Relaxed structures from a DFT study of the gas-phase oxidative addition Ru(dmbd)(CO)2 + SiH2Cl2 → Ru(SiH2Cl)(dmbd)Cl(CO)2; dmbd: 2,3-dimethylbutadiene

They can include metastable forms and fragments. Learned potentials proposed many of the starting structures.

A free molecule (8 C, 2 Cl, 12 H, 2 O, 1 Ru and 1 Si atoms, singlet), relaxed in ωB97X-D3(BJ):
26
pbc="F F F"
Ru -0.475 -0.543 0.723
C -1.122 1.325 -0.4
H -1.102 2.306 0.08
H -2.111 0.941 -0.652
C 0.05 0.862 -0.988
C 1.264 1.76 -1.019
H 1.3 2.256 -2.003
H 2.212 1.229 -0.88
H 1.183 2.539 -0.248
C 0.14 -0.514 -1.513
C -0.962 -1.347 -1.451
H -1.986 -0.978 -1.398
H -0.843 -2.401 -1.71
C 1.465 -1.032 -2.024
H 1.405 -2.113 -2.209
H 2.298 -0.847 -1.333
H 1.708 -0.539 -2.979
C -0.433 -2.204 1.656
O -0.425 -3.193 2.216
C 1.31 -0.27 1.212
O 2.398 -0.154 1.541
Cl -2.876 -0.874 1.031
Si -1.127 0.618 2.668
H -2.175 1.628 2.413
H -1.519 -0.259 3.796
Cl 0.421 1.804 3.469

The reactants' complex (8 C, 2 Cl, 12 H, 2 O, 1 Ru and 1 Si atoms, singlet), relaxed in ωB97X-D3(BJ):
26
pbc="F F F"
Ru -0.665 0.342 0.898
C 0.329 2.075 0.001
H 1.069 2.639 0.577
H -0.442 2.692 -0.465
C 0.787 0.884 -0.646
C 2.248 0.516 -0.669
H 2.782 1.026 0.145
H 2.414 -0.562 -0.567
H 2.691 0.85 -1.621
C -0.23 0.056 -1.246
C -1.583 0.499 -1.081
H -2.361 -0.207 -1.387
H -1.844 1.547 -1.247
C 0.104 -1.19 -2.024
H 0.961 -1.74 -1.615
H 0.349 -0.896 -3.058
H -0.76 -1.866 -2.068
C 0.51 0.296 2.404
O 1.24 0.323 3.281
C -1.991 1.51 1.718
O -2.791 2.169 2.184
Cl -0.985 -2.769 2.961
Si -0.438 -1.996 1.119
H -1.811 -0.737 1.323
H -1.13 -2.835 0.118
Cl 1.548 -2.627 0.967
